Relaxed structures: Zr3PbO8

In Zr3PbO8, a fraction x of the Zr atoms was replaced by Hf. Every composition used one cell of 12 atoms with 3 of these sites, and the atoms and the lattice relaxed.

Zr3PbO8 (I-42m), relaxed in AM05 (VASP):
{"group": "I-42m", "cell": {"a": 5.13, "c": 10.593}, "sites": [["O", "8i", 0.2276, 0.2276, 0.6561], ["O", "8i", 0.2478, 0.2478, 0.9002], ["Pb", "2a", 0, 0, 0], ["Zr", "2b", 0, 0, 0.5], ["Zr", "4d", 0, 0.5, 0.25]]}

HfZr2PbO8 (I-42m), relaxed in PBEsol (our DFT code):
{"group": "I-42m", "cell": {"a": 5.122, "c": 10.552}, "sites": [["Hf", "2b", 0, 0, 0.5], ["O", "8i", 0.2262, 0.2262, 0.6553], ["O", "8i", 0.2483, 0.2483, 0.9001], ["Pb", "2a", 0, 0, 0], ["Zr", "4d", 0, 0.5, 0.25]]}

HfZr2PbO8 (I-42m), relaxed in AM05 (VASP):
{"group": "I-42m", "cell": {"a": 5.12, "c": 10.548}, "sites": [["Hf", "2b", 0, 0, 0.5], ["O", "8i", 0.2254, 0.2254, 0.6554], ["O", "8i", 0.2489, 0.2489, 0.9008], ["Pb", "2a", 0, 0, 0], ["Zr", "4d", 0, 0.5, 0.25]]}

Hf2ZrPbO8 (I-4), relaxed in PBEsol (our DFT code) (doubtful: two programs disagree under PBEsol):
{"group": "I-4", "cell": {"a": 5.114, "c": 10.545}, "sites": [["Hf", "2b", 0, 0, 0.5], ["Hf", "2c", 0, 0.5, 0.25], ["O", "8g", 0.2268, 0.7731, 0.3444], ["O", "8g", 0.2458, 0.7488, 0.1002], ["Pb", "2a", 0, 0, 0], ["Zr", "2d", 0, 0.5, 0.75]]}

Hf3PbO8 (I-42m), unstable to distortion according to a learned potential, relaxed in r2SCAN (our DFT code) (doubtful: two programs disagree under PBEsol):
{"group": "I-42m", "cell": {"a": 5.115, "c": 10.6}, "sites": [["Hf", "2b", 0, 0, 0.5], ["Hf", "4d", 0, 0.5, 0.25], ["O", "8i", 0.2284, 0.2284, 0.6573], ["O", "8i", 0.2486, 0.2486, 0.9015], ["Pb", "2a", 0, 0, 0]]}

Hf3PbO8 (I-42m), unstable to distortion according to a learned potential, relaxed in PBEsol (our DFT code) (doubtful: two programs disagree under PBEsol):
{"group": "I-42m", "cell": {"a": 5.106, "c": 10.538}, "sites": [["Hf", "2b", 0, 0, 0.5], ["Hf", "4d", 0, 0.5, 0.25], ["O", "8i", 0.2275, 0.2275, 0.6558], ["O", "8i", 0.2486, 0.2486, 0.8994], ["Pb", "2a", 0, 0, 0]]}
